Relaxed structures from a DFT study of OSiO adsorbed on Rh(111)

They can include metastable forms and reference structures, such as a clean host or a free molecule. Learned potentials proposed many of the starting structures, and made any amorphous part.

A slab (O2Rh64Si), relaxed in rev-vdW-DF2 with the first 32 atoms held:
67
Lattice="10.7803 0 0 -5.3901 9.336 0 0 0 22.5" pbc="T T F"
Rh 0 1.556 6
Rh 2.695 1.556 6
Rh 5.39 1.556 6
Rh 8.085 1.556 6
Rh -1.347 3.89 6
Rh 1.347 3.89 6
Rh 4.043 3.89 6
Rh 6.738 3.89 6
Rh -2.695 6.224 6
Rh 0 6.224 6
Rh 2.695 6.224 6
Rh 5.39 6.224 6
Rh -4.043 8.558 6
Rh -1.348 8.558 6
Rh 1.348 8.558 6
Rh 4.043 8.558 6
Rh 1.347 0.778 8.2
Rh 4.043 0.778 8.2
Rh 6.738 0.778 8.2
Rh 9.433 0.778 8.2
Rh 0 3.112 8.2
Rh 2.695 3.112 8.2
Rh 5.39 3.112 8.2
Rh 8.085 3.112 8.2
Rh -1.347 5.446 8.2
Rh 1.347 5.446 8.2
Rh 4.043 5.446 8.2
Rh 6.738 5.446 8.2
Rh -2.695 7.78 8.2
Rh 0 7.78 8.2
Rh 2.695 7.78 8.2
Rh 5.39 7.78 8.2
Rh -2.682 4.69 10.323
Rh 2.675 4.689 10.32
Rh 5.385 0.034 10.421
Rh 1.345 2.334 10.363
Rh 4.044 2.329 10.367
Rh 6.726 2.325 10.362
Rh 9.425 2.335 10.363
Rh -0.005 4.678 10.358
Rh 5.386 4.662 10.366
Rh -1.357 7.017 10.368
Rh 1.345 7.017 10.367
Rh 4.058 6.987 10.403
Rh 6.709 6.986 10.408
Rh -2.703 9.334 10.372
Rh 2.692 9.334 10.373
Rh 5.384 9.329 10.366
Rh 2.66 1.543 12.54
Rh 8.098 1.539 12.534
Rh -0.009 1.552 12.523
Rh -1.339 3.897 12.522
Rh 1.322 3.893 12.52
Rh 3.93 3.875 12.474
Rh 6.833 3.867 12.469
Rh -2.682 6.226 12.531
Rh -0.01 6.229 12.528
Rh 2.664 6.23 12.526
Rh -4.061 8.549 12.538
Rh 4.04 8.549 12.543
Rh -1.357 8.564 12.538
Rh 1.343 8.564 12.546
Rh 5.381 1.578 12.725
Rh 5.383 6.184 12.723
Si 5.395 3.892 14.291
O 5.359 2.364 14.798
O 5.362 5.426 14.786

A slab (O2Rh64Si), relaxed in rev-vdW-DF2 with the first 32 atoms held:
67
Lattice="10.7803 0 0 -5.3901 9.336 0 0 0 22.5" pbc="T T F"
Rh 0 1.556 6
Rh 2.695 1.556 6
Rh 5.39 1.556 6
Rh 8.085 1.556 6
Rh -1.347 3.89 6
Rh 1.347 3.89 6
Rh 4.043 3.89 6
Rh 6.738 3.89 6
Rh -2.695 6.224 6
Rh 0 6.224 6
Rh 2.695 6.224 6
Rh 5.39 6.224 6
Rh -4.043 8.558 6
Rh -1.348 8.558 6
Rh 1.348 8.558 6
Rh 4.043 8.558 6
Rh 1.347 0.778 8.2
Rh 4.043 0.778 8.2
Rh 6.738 0.778 8.2
Rh 9.433 0.778 8.2
Rh 0 3.112 8.2
Rh 2.695 3.112 8.2
Rh 5.39 3.112 8.2
Rh 8.085 3.112 8.2
Rh -1.347 5.446 8.2
Rh 1.347 5.446 8.2
Rh 4.043 5.446 8.2
Rh 6.738 5.446 8.2
Rh -2.695 7.78 8.2
Rh 0 7.78 8.2
Rh 2.695 7.78 8.2
Rh 5.39 7.78 8.2
Rh 2.689 0.004 10.362
Rh 5.387 0.002 10.362
Rh 8.084 0.014 10.378
Rh 10.771 0.004 10.359
Rh 1.34 2.34 10.359
Rh 4.04 2.335 10.366
Rh 6.752 2.33 10.39
Rh 9.43 2.336 10.389
Rh -2.684 4.658 10.39
Rh -0.013 4.662 10.378
Rh 2.684 4.665 10.363
Rh 5.396 4.664 10.359
Rh -4.045 7.004 10.366
Rh -1.351 7.003 10.362
Rh 1.343 7.005 10.36
Rh 4.04 7.014 10.363
Rh 2.692 1.562 12.533
Rh 5.354 1.559 12.53
Rh 1.365 3.9 12.528
Rh 4.034 3.898 12.525
Rh 6.703 3.91 12.53
Rh 0.008 6.25 12.526
Rh 2.697 6.223 12.525
Rh 5.38 6.227 12.525
Rh -2.716 6.254 12.53
Rh 1.33 8.538 12.526
Rh 4.043 8.537 12.528
Rh -4.05 8.557 12.533
Rh -1.356 8.563 12.524
Rh 0.056 1.524 12.592
Rh 8.007 1.507 12.586
Rh -1.344 3.983 12.586
Si -1.204 2.251 14.383
O 8.252 1.378 14.691
O -1.113 3.834 14.692

A slab (O2Rh64Si), relaxed in rev-vdW-DF2 with the first 32 atoms held:
67
Lattice="10.7803 0 0 -5.3901 9.336 0 0 0 22.5" pbc="T T F"
Rh 0 1.556 6
Rh 2.695 1.556 6
Rh 5.39 1.556 6
Rh 8.085 1.556 6
Rh -1.347 3.89 6
Rh 1.347 3.89 6
Rh 4.043 3.89 6
Rh 6.738 3.89 6
Rh -2.695 6.224 6
Rh 0 6.224 6
Rh 2.695 6.224 6
Rh 5.39 6.224 6
Rh -4.043 8.558 6
Rh -1.348 8.558 6
Rh 1.348 8.558 6
Rh 4.043 8.558 6
Rh 1.347 0.778 8.2
Rh 4.043 0.778 8.2
Rh 6.738 0.778 8.2
Rh 9.433 0.778 8.2
Rh 0 3.112 8.2
Rh 2.695 3.112 8.2
Rh 5.39 3.112 8.2
Rh 8.085 3.112 8.2
Rh -1.347 5.446 8.2
Rh 1.347 5.446 8.2
Rh 4.043 5.446 8.2
Rh 6.738 5.446 8.2
Rh -2.695 7.78 8.2
Rh 0 7.78 8.2
Rh 2.695 7.78 8.2
Rh 5.39 7.78 8.2
Rh 2.682 0 10.377
Rh 5.385 0.005 10.359
Rh 8.089 0 10.375
Rh 1.339 2.331 10.363
Rh 4.036 2.342 10.362
Rh 6.733 2.341 10.363
Rh 9.432 2.331 10.362
Rh -0.005 4.671 10.361
Rh 2.693 4.678 10.366
Rh 5.386 4.666 10.352
Rh 8.077 4.678 10.364
Rh -1.359 7.004 10.365
Rh 1.348 7.003 10.363
Rh 4.043 7.009 10.381
Rh 6.727 7.007 10.38
Rh 5.385 9.322 10.412
Rh -0.009 1.595 12.533
Rh 2.698 1.578 12.525
Rh 5.38 1.568 12.525
Rh 8.064 1.586 12.527
Rh -1.353 3.894 12.524
Rh 1.338 3.897 12.526
Rh 4.037 3.897 12.53
Rh 6.726 3.897 12.529
Rh -2.68 6.21 12.539
Rh -0.005 6.226 12.524
Rh 2.667 6.215 12.537
Rh -1.332 8.571 12.523
Rh 1.314 8.568 12.523
Rh 5.386 6.185 12.582
Rh -3.979 8.585 12.595
Rh 3.961 8.596 12.596
Si 5.369 7.59 14.415
O -3.993 8.31 14.699
O 3.952 8.31 14.702

A slab (O2Rh64Si), relaxed in rev-vdW-DF2 with the first 32 atoms held:
67
Lattice="10.7803 0 0 -5.3901 9.336 0 0 0 22.5" pbc="T T F"
Rh 0 1.556 6
Rh 2.695 1.556 6
Rh 5.39 1.556 6
Rh 8.085 1.556 6
Rh -1.347 3.89 6
Rh 1.347 3.89 6
Rh 4.043 3.89 6
Rh 6.738 3.89 6
Rh -2.695 6.224 6
Rh 0 6.224 6
Rh 2.695 6.224 6
Rh 5.39 6.224 6
Rh -4.043 8.558 6
Rh -1.348 8.558 6
Rh 1.348 8.558 6
Rh 4.043 8.558 6
Rh 1.347 0.778 8.2
Rh 4.043 0.778 8.2
Rh 6.738 0.778 8.2
Rh 9.433 0.778 8.2
Rh 0 3.112 8.2
Rh 2.695 3.112 8.2
Rh 5.39 3.112 8.2
Rh 8.085 3.112 8.2
Rh -1.347 5.446 8.2
Rh 1.347 5.446 8.2
Rh 4.043 5.446 8.2
Rh 6.738 5.446 8.2
Rh -2.695 7.78 8.2
Rh 0 7.78 8.2
Rh 2.695 7.78 8.2
Rh 5.39 7.78 8.2
Rh 8.057 0.006 10.321
Rh 5.377 4.646 10.322
Rh 0.005 0.001 10.366
Rh -1.349 2.337 10.363
Rh 1.345 2.341 10.372
Rh 4.025 2.335 10.368
Rh 6.726 2.333 10.358
Rh 0.003 4.676 10.366
Rh 2.694 4.701 10.408
Rh 8.08 4.674 10.364
Rh -4.041 7.016 10.362
Rh -1.348 7.006 10.373
Rh 1.368 6.996 10.403
Rh 4.046 7.008 10.366
Rh -2.727 9.323 10.421
Rh -0.014 9.33 10.367
Rh -0.006 1.592 12.54
Rh 2.685 1.562 12.538
Rh 5.381 1.562 12.528
Rh 8.07 1.577 12.519
Rh -1.349 3.899 12.523
Rh 1.347 3.91 12.538
Rh 4.047 3.878 12.531
Rh 6.737 3.879 12.522
Rh -2.674 6.222 12.534
Rh 0.006 6.23 12.543
Rh 5.458 6.152 12.469
Rh -1.355 8.559 12.546
Rh 1.327 8.582 12.526
Rh 3.999 8.662 12.474
Rh 2.726 6.25 12.725
Rh -4.066 8.555 12.724
Si 4.72 7.385 14.292
O 3.372 6.651 14.785
O 6.023 8.183 14.799
